Relaxed structures: amorphous Ge64Nb21Ti9Bi6 oxide

A learned potential made each cell by melting and quenching, and DFT then relaxed it at 0 K.

A cell of the glass, with its volume free (Bi2Ge21Nb6O66Ti3), relaxed in r2SCAN+rVV10:
98
Lattice="11.6049 0 0 0 11.6049 0 0 0 11.6049" pbc="T T T"
O 2.466 3.715 0.269
O 10.462 11.458 0.275
O 11.423 3.565 0.532
Bi 6.47 6.73 0.496
O 1.662 11.127 0.745
O 8.257 5.647 0.833
O 7.864 0.178 0.872
O 3.769 5.954 0.928
Ge 10.097 9.899 1.008
O 4.845 3.384 1.277
Ge 2.086 6.166 1.333
Ge 1.708 9.414 1.287
O 11.577 9.01 1.36
Ge 4.874 1.696 1.501
O 7.967 2.918 1.851
O 3.439 0.943 2.171
Ge 0.064 3.998 2.242
Ge 8.472 4.568 2.154
O 1.949 7.714 2.18
Nb 7.965 1.127 2.525
O 1.314 5.168 2.562
O 9.468 10.028 2.649
O 6.06 1.347 2.736
O 10.105 4.572 2.809
O 2.603 9.828 2.859
O 9.671 1.466 3.274
O 0.463 2.736 3.413
O 9.111 7.48 3.412
Ge 3.351 11.349 3.429
O 7.52 5.133 3.568
O 4.864 10.704 4.012
O 7.658 0.044 4.109
Nb 10.153 8.922 4.083
O 0.169 10.184 4.093
Nb 1.828 8.086 4.17
Ge 10.737 2.221 4.428
O 11.601 7.656 4.397
Ge 8.199 6.427 4.509
O 2.319 0.304 4.729
O 2.748 6.77 4.717
Ge 6.158 11.415 4.96
O 6.942 7.45 5.212
O 11.221 0.924 5.514
O 9.97 3.357 5.487
O 9.079 9.212 5.574
Nb 0.82 11.108 5.589
O 2.39 9.336 5.656
O 5.575 1.2 5.847
O 9.262 6.106 5.854
Ge 7.468 8.791 6.229
O 6.522 10.228 6.191
Ge 10.125 4.765 6.552
O 11.522 9.64 6.59
O 0.209 5.293 6.739
Ge 3.413 9.179 7.079
O 7.995 1.765 7.184
O 4.786 8.138 7.172
O 3.998 10.829 7.227
Ge 6.289 1.822 7.319
O 0.982 2.7 7.307
O 5.473 3.33 7.456
O 2.962 4.861 7.48
O 1.145 11.51 7.597
Ge 1.307 4.393 7.756
O 7.441 8.363 7.929
O 9.399 4.289 8.044
Ge 4.458 4.423 8.346
O 5.531 5.801 8.301
Ge 1.509 1.431 8.384
Nb 11.146 10.023 8.399
O 10.009 11.378 8.443
Bi 9.544 2.197 8.524
O 2.365 8.825 8.491
O 3.24 1.573 8.568
Ti 5.805 7.501 8.61
Ge 4.192 0.122 8.699
O 5.84 0.786 8.782
O 9.987 8.654 8.979
O 0.651 4.352 9.393
O 3.855 3.915 9.875
O 4.689 8.114 9.934
Ti 8.381 8.816 9.876
O 0.754 1.518 9.964
Ge 3.232 9.083 10.029
O 0.608 10.279 10.014
O 7.418 10.433 9.984
O 8.065 1.858 10.118
O 3.768 10.774 10.096
O 7.216 7.437 10.178
Nb 7.063 0.487 10.755
Ti 0.5 0.074 11.122
Ge 1.042 4.332 11.08
O 5.753 5.129 11.089
O 1.075 6.069 11.5
O 2.544 8.631 11.538
O 5.405 0.939 11.576
Ge 4.175 4.414 11.593
O 9.042 8.972 11.58

A cell of the glass, with its volume free (Bi2Ge20Nb8O69Ti3), relaxed in r2SCAN+rVV10:
102
Lattice="11.2442 0 0 0 11.2442 0 0 0 11.2442" pbc="T T T"
Ge 1.688 7.574 0.085
O 6.771 10.249 0.311
O 9.467 5.021 0.498
O 4.7 5.413 0.487
Nb 10.672 1.389 0.574
O 0.983 6.034 0.669
Ge 5.19 9.568 0.732
O 4.12 10.937 0.675
O 5.058 2.597 1.166
O 7.005 6.85 1.219
O 2.775 8.281 1.21
Ge 8.589 6.197 1.455
O 9.203 0.624 1.626
O 11.192 2.79 1.635
Ti 4.007 1.223 1.716
O 2.428 1.998 1.804
O 9.722 7.496 1.777
O 0.468 0.101 1.862
O 5.018 8.921 2.384
Ge 1.249 2.789 2.926
O 2.068 4.354 2.873
O 8.792 2.947 3.059
O 8.176 5.477 3.099
Nb 3.318 8.372 3.058
Ge 8.855 1.17 3.239
O 1.092 7.61 3.22
O 4.526 0.918 3.426
O 3.254 6.496 3.368
O 2.315 9.968 3.435
Ge 1.405 5.873 3.528
Nb 10.317 7.814 3.545
O 10.748 5.765 3.648
O 10.622 9.591 3.637
Nb 0.77 10.983 3.597
O 7.267 0.786 3.8
O 1.489 1.439 4.135
O 6.075 3.448 4.242
O 11.228 3.395 4.193
O 8.48 7.947 4.152
Nb 9.502 4.175 4.255
O 10.169 0.746 4.359
O 5.737 6.573 4.42
Ge 7.461 6.586 4.402
Nb 5.786 1.707 4.601
Bi 4.186 4.738 4.687
O 3.921 8.693 4.975
O 1.685 5.527 5.248
O 8.328 5.568 5.598
O 3.997 2.597 5.691
O 10.845 7.629 5.68
O 9.215 3.185 5.793
Ge 4.967 7.67 5.934
O 0.767 10.241 5.937
Bi 10.967 1.952 6.134
O 6.683 8.043 6.213
O 3.26 0.055 6.295
O 6.305 1.149 6.342
O 8.992 9.763 6.348
O 4.265 6.1 6.394
Ge 10.679 9.224 6.519
Ge 0.843 6.292 6.595
O 10.667 5.266 6.931
Ge 3.359 1.656 7.035
Nb 2.628 9.637 6.994
O 1.781 7.745 7.065
Ge 9.016 5.717 7.291
Ge 7.854 8.789 7.284
O 6.075 3.742 7.434
O 4.202 8.338 7.524
O 9.989 1.189 7.848
O 1.881 2.214 7.844
O 1.933 5.396 7.828
O 8.831 7.399 7.811
Ge 6.117 2.035 7.857
O 10.856 9.137 8.248
Nb 3.304 6.572 8.277
O 4.502 1.567 8.375
O 8.256 4.654 8.398
O 7.104 9.61 8.629
O 2.327 10.138 8.584
Ge 6.463 4.786 8.862
O 4.673 5.502 8.884
O 7.252 1.351 8.98
Ge 8.964 1.225 9.204
O 10.704 6.433 9.575
Ti 1.675 2.649 9.691
Ti 10.377 8.215 9.723
O 6.875 6.276 9.791
O 2.6 7.222 9.881
O 6.153 3.569 10.123
O 0.413 3.894 10.059
O 9.166 10.937 10.1
Ge 7.826 9.796 10.254
O 3.195 3.267 10.411
O 8.751 8.35 10.545
O 0.913 1.252 10.571
O 9.537 2.216 10.551
Ge 10.999 5.282 10.863
O 5.09 8.197 10.871
O 0.375 8.66 10.964
Ge 4.735 3.741 11.134
Ge 5.84 6.635 11.147

A cell of the glass, with its volume free (Bi2Ge21Nb6O66Ti3), relaxed in r2SCAN+rVV10:
98
Lattice="11.6959 0 0 0 11.6959 0 0 0 11.6959" pbc="T T T"
O 9.946 6.317 0.136
O 5.811 9.072 0.143
O 4.551 2.785 0.222
O 0.892 5.832 0.292
O 10.754 3.366 0.406
O 6.307 0.464 0.598
O 2.255 1.084 0.64
Ti 4.39 1.097 0.572
Nb 0.626 2.569 0.871
O 3.267 10.206 0.992
Ge 1.783 11.137 1.078
Ge 7.477 1.685 1.183
O 7.453 7.21 1.187
O 8.408 10.371 1.191
Nb 5.291 4.403 1.276
O 3.476 5.081 1.257
Ge 3.227 8.46 1.285
Ge 9.077 6.697 1.579
O 11.374 1.115 1.747
O 6.642 3.101 1.738
O 4.662 7.839 2.026
O 9.93 8.109 2.223
O 4.229 1.047 2.407
O 1.897 8.158 2.432
O 1.258 3.347 2.478
O 9.049 5.186 2.451
O 8.396 1.27 2.635
Ge 9.086 9.61 2.613
O 1.318 10.945 2.754
O 5.676 5.319 2.922
Ge 11.512 0.06 3.134
O 5.663 10.476 3.238
Ge 4.921 6.801 3.414
O 10.263 10.608 3.408
O 0.628 5.914 3.474
Ge 4.997 0.336 3.77
Ge 0.665 4.225 3.836
Ge 1.873 7.097 3.83
O 8.09 9.247 3.992
Ge 9.215 4.726 4.105
Ge 7.817 1.878 4.197
O 3.407 6.32 4.151
O 10.718 3.792 4.347
O 6.149 1.479 4.439
Ge 6.422 9.391 4.412
O 5.869 7.733 4.533
O 7.983 3.587 4.564
O 11.6 0.898 4.663
O 9.261 6.223 5.001
O 3.884 0.045 5.092
O 1.492 3.686 5.307
O 8.71 0.96 5.382
O 1.366 7.694 5.381
Ge 10.349 0.79 5.901
O 6.177 10.201 5.96
O 3.693 9.135 6.169
Ge 4.508 10.669 6.335
Ge 9.96 6.501 6.58
O 11.356 5.406 6.743
O 10.257 8.209 6.678
Ge 2.216 8.42 6.746
Nb 0.3 3.656 6.775
O 10.815 2.193 6.879
O 10.311 11.052 6.868
O 1.081 9.717 7.059
Ge 11.078 9.571 7.375
O 8.845 5.829 7.719
O 4.395 11.561 7.825
O 2.524 7.406 8.118
O 1.333 3.438 8.219
O 1.15 0.218 8.846
O 10.98 9.694 9.142
Ge 9.473 5.53 9.353
O 10.934 6.484 9.373
Ge 4.651 10.872 9.432
O 9.792 3.79 9.476
O 3.793 9.384 9.477
Bi 2.25 2.017 9.652
Ti 3.583 7.507 9.682
O 5.418 7.297 9.795
O 6.377 10.891 9.783
O 9.916 0.618 9.88
O 3.194 5.659 10.04
Nb 11.518 11.36 9.952
O 7.978 5.976 10.156
O 3.995 0.384 10.525
Ti 9.993 2.404 10.621
O 8.019 8.721 10.58
O 0.256 1.702 10.684
Nb 6.851 7.169 10.994
Bi 11.56 7.438 11.16
O 1.922 3.492 11.344
O 2.824 7.753 11.444
Nb 7.112 10.167 11.404
O 8.465 2.087 11.518
Ge 2.441 5.217 11.53
O 0.539 10.648 11.606
O 5.933 5.448 11.688

A cell of the glass, with its volume free (BiGe21Nb7O67Ti3), relaxed in r2SCAN+rVV10:
99
Lattice="11.2497 0 0 0 11.2497 0 0 0 11.2497" pbc="T T T"
Ge 6.951 9.045 0.027
O 2.568 4.728 0.237
Nb 4.144 10.281 0.294
O 2.266 9.697 0.395
O 5.06 2.559 1.039
O 0.638 0.559 1.245
O 5.628 9.134 1.288
O 8.139 9.432 1.399
Ge 9.626 8.461 1.509
Ge 1.113 10.13 1.637
O 4.104 0.094 1.693
O 0.689 5.894 1.712
Ge 2.408 5.505 1.815
O 6.934 0.356 2.023
O 3.267 7.038 2.012
Ge 6.262 1.953 2.203
O 10.894 9.388 2.256
O 7.348 3.272 2.404
O 9.373 6.978 2.408
O 9.799 4.214 2.76
Ge 10.581 5.729 2.82
O 5.937 6.657 2.819
Bi 3.025 2.408 2.929
O 3.332 4.499 2.895
O 2.102 9.741 3.044
Nb 6.6 9.942 3.051
O 0.96 3.122 3.267
O 9.387 1.802 3.463
Nb 4.329 7.42 3.542
O 5.215 1.93 3.686
O 4.882 9.166 3.657
Ge 8.434 3.496 3.83
O 7.658 8.641 3.811
O 0.688 0.492 4.246
Nb 11.005 2.139 4.232
Ti 7.173 6.786 4.161
O 7.907 5.213 4.301
O 0.084 6.195 4.347
Ge 1.788 10.435 4.595
O 6.662 11.043 4.614
O 2.74 7.347 4.712
Ge 6.264 1.44 5.1
O 3.394 10.949 5.061
O 2.923 2.393 5.248
O 7.431 2.675 5.184
O 9.802 3.474 5.221
O 5.49 6.809 5.169
O 2.574 4.977 5.519
Nb 1.383 6.44 5.692
O 0.984 9.552 5.849
Ge 3.564 1.015 6.199
O 0.436 2.464 6.209
Ge 1.879 3.54 6.313
O 7.698 7.207 6.312
O 5.236 1.345 6.529
O 10.755 7.446 6.619
O 0.575 4.835 6.836
Ge 10.327 3.809 6.888
O 5.082 4.788 7.083
Nb 5.895 6.512 7.097
Ge 9.216 6.759 7.144
O 9.091 5.046 7.209
O 1.875 7.362 7.368
Ti 0.714 8.809 7.447
O 2.468 0.656 7.463
O 4.666 7.665 7.706
O 2.729 3.234 7.819
O 7.76 0.636 8.261
Ge 4.058 4.203 8.372
O 10.116 2.983 8.456
O 2.211 9.526 8.593
O 10.691 9.482 8.571
O 6.785 6.099 8.711
O 9.135 7.168 8.861
Ge 2.346 0.003 9.07
O 3.287 5.649 9.057
Ti 3.244 7.911 9.077
O 4.779 3.095 9.483
O 0.885 0.725 9.64
O 0.303 5.103 9.594
Ge 9.62 8.647 9.644
Ge 10.279 3.941 9.929
O 8.124 9.535 9.885
Nb 7.765 0.444 9.957
O 3.728 0.244 10.074
Ge 1.84 5.621 10.167
O 1.865 7.347 10.22
O 4.339 8.58 10.225
Ge 7.482 5.84 10.301
O 8.906 4.842 10.528
O 7.171 2.145 10.628
O 9.562 0.382 10.701
O 6.176 10.615 10.665
Ge 5.837 3.248 10.858
Ge 11.108 1.114 11
O 6.214 4.917 11.106
O 10.884 2.845 11.164
O 7.448 7.335 11.2
O 10.333 8.217 11.168

A cell of the glass, with its volume free (Bi3Ge21Nb7O68Ti2), relaxed in r2SCAN+rVV10:
101
Lattice="11.24 0 0 0 11.24 0 0 0 11.24" pbc="T T T"
Ti 2.589 2.942 0.028
Nb 4.234 7.136 0.03
O 8.845 10.149 0.072
O 1.252 1.793 0.388
Ge 9.632 8.609 0.499
O 0.224 6.565 0.562
Bi 6.99 4.589 0.701
Ge 7.391 10.864 0.741
O 4.362 5.297 0.783
O 3.523 0.236 0.916
Ge 1.687 0.209 0.989
O 8.32 7.562 1.02
O 7.809 1.218 1.248
O 10.965 8.894 1.64
O 3.606 2.883 1.667
Ge 0.978 7.623 1.729
O 5.234 7.69 1.693
O 2.719 7.772 1.751
O 8.502 3.719 1.878
O 6.795 9.846 2.018
Ge 3.83 4.598 2.317
O 2.025 4.777 2.398
Ge 8.697 2.105 2.49
O 1.129 11.126 2.565
Nb 7.245 8.03 2.658
Bi 4.986 1.551 2.851
O 10.339 1.666 2.857
O 5.438 3.763 3.029
O 7.043 6.094 3.068
O 0.595 7.016 3.381
Nb 4.203 8.035 3.363
O 4.358 5.896 3.46
O 3.774 9.884 3.452
O 8.705 8.551 3.566
Ge 0.971 5.265 3.687
O 7.647 1.787 3.867
O 10.647 4.573 3.901
O 3.26 1.29 4.014
O 5.884 8.219 4.106
Nb 0.105 0.629 4.171
Ge 6.023 5.096 4.155
O 10.034 10.808 4.693
Ge 3.061 10.909 4.702
Bi 10.445 8.454 4.85
O 7.523 4.347 4.917
O 3.222 7.672 4.957
O 1.406 10.553 5.049
Ti 9.322 4.935 5.14
O 1.872 5.068 5.172
O 9.324 6.66 5.315
O 5.684 1.871 5.399
O 9.445 2.85 5.544
O 0.503 1.901 5.569
O 5.098 4.891 5.658
Nb 7.593 2.324 5.771
Ge 2.467 6.493 5.988
O 4.093 10.869 6.154
O 0.993 7.416 6.313
Ge 4.61 1.236 6.647
O 8.122 0.768 6.737
Ge 10.896 2.959 6.73
O 3.234 2.288 6.781
O 10.127 4.689 6.934
Ge 4.994 5.464 7.287
O 3.333 6.06 7.431
O 6.019 6.898 7.389
O 10.161 8.5 7.445
O 7.489 3.296 7.473
O 1.037 3.502 7.751
Ge 0.536 7.914 7.933
O 5.461 1.391 8.165
Ge 2.184 2.266 8.17
O 9.968 2.42 8.239
Ge 8.87 1.021 8.32
O 1.227 0.776 8.369
O 1.629 9.162 8.398
O 5.287 4.313 8.551
O 8.412 6.269 8.69
O 0.649 6.407 8.73
O 9.787 10.837 8.721
Nb 9.262 4.573 8.801
Ge 6.922 7.205 8.841
O 7.539 8.866 8.844
Ge 9.263 9.186 8.839
Nb 6.313 2.757 9.192
Ge 1.844 10.647 9.257
O 3.57 11.012 9.312
O 7.735 1.431 9.533
O 3.167 2.471 9.617
O 7.891 3.998 9.959
O 10.516 4.855 10.025
O 10.173 8.307 10.075
O 5.869 6.804 10.201
Ge 0.97 5.859 10.361
O 2.621 6.749 10.452
O 1.694 4.352 10.812
O 4.207 8.958 10.847
Ge 4.392 10.668 10.818
O 1.261 10.341 10.908
O 6.053 11.13 10.861
O 5.826 2.946 10.99

A cell of the glass, with its volume free (BiGe21Nb7O69Ti4), relaxed in r2SCAN+rVV10:
102
Lattice="11.5602 0 0 0 11.5602 0 0 0 11.5602" pbc="T T T"
O 0.181 2.021 0.038
O 7.893 4.842 0.134
O 8.196 7.331 0.097
Nb 9.706 5.812 0.168
Nb 7.638 9.437 0.502
O 2.579 11.276 0.544
O 10.827 7.122 0.9
O 9.196 1.681 1.065
O 10.367 4.306 1.072
O 7.247 11.197 1.111
O 5.587 6.421 1.232
O 9.502 9.426 1.239
O 4.63 1.739 1.275
Ge 10.662 2.599 1.297
Nb 11.28 8.973 1.434
O 4.046 8.667 1.517
O 0.273 10.809 1.988
Ge 8.152 0.757 2.104
Ge 1.936 11.371 2.175
O 1.377 8.215 2.323
O 7.046 8.709 2.303
O 2.03 1.457 2.802
Ge 5.088 5.782 2.807
O 6.996 1.812 2.905
Ti 5.264 2.271 2.88
O 5.116 4.059 2.942
O 11.094 2.623 3.006
O 8.893 6.545 2.981
Nb 3.033 8.428 3.047
O 3.587 6.512 3.19
O 2.839 10.351 3.276
O 8.977 11.387 3.304
Ge 7.503 7.537 3.434
O 10.87 9.08 3.795
O 6.343 6.306 3.946
Ge 0.741 1.787 3.96
O 0.032 6.355 4.036
Ge 10.326 10.727 4.158
Ge 9.938 5.945 4.273
O 4.505 1.658 4.448
O 0.147 0.22 4.46
O 4.643 8.683 4.491
O 9.4 4.437 4.913
O 2.243 8.001 5.023
O 7.567 8.544 4.964
Ge 6.041 9.423 5.301
O 6.152 11.142 5.261
O 1.282 2.606 5.431
Nb 0.355 7.809 5.372
O 9.698 7.237 5.536
Ge 4.808 0.629 5.8
O 9.644 10.778 5.808
Nb 3.843 7.855 6.286
O 3.449 11.216 6.36
O 10.331 2.228 6.538
Bi 6.128 4.474 6.511
O 0.163 9.303 6.517
Ge 9.503 3.771 6.58
O 4.232 6.166 6.556
O 0.414 6.708 6.81
O 5.526 8.675 6.798
Ge 0.474 2.087 6.941
Nb 8.409 7.71 6.909
O 7.891 3.447 7.033
O 7.297 6.294 6.97
Ge 10.948 10.804 6.987
O 0.702 0.367 7.109
O 5.358 1.637 7.158
O 10.572 4.705 7.594
O 7.883 9.362 7.642
O 3.021 8.797 7.714
Ge 3.359 10.513 8.005
O 9.728 7.431 8.186
Ge 11.03 6.217 8.394
O 7.587 0.478 8.474
O 0.966 2.747 8.472
O 5.768 4.122 8.515
Ge 5.883 0.786 8.644
O 10.191 10.825 8.563
O 4.957 10.847 8.676
Ge 8.479 10.574 8.773
O 3.239 5.294 9.035
O 2.133 11.056 9.127
O 0.87 6.807 9.325
Ge 4.819 4.948 9.671
O 10.21 5.646 10.01
O 5.724 1.547 10.194
Ge 2.047 5.881 10.207
O 5.65 6.453 10.219
Ti 1.264 2.732 10.29
O 3.425 9.069 10.437
O 8.312 9.989 10.38
O 2.929 2.081 10.488
Ti 2.075 10.198 10.748
O 1.28 4.428 10.833
Ge 4.507 2.297 11.19
O 4.813 4.032 11.184
O 6.048 8.775 11.324
O 0.568 9.337 11.338
O 3.018 6.628 11.423
Ti 4.378 7.936 11.463
Ge 6.833 6.192 11.551
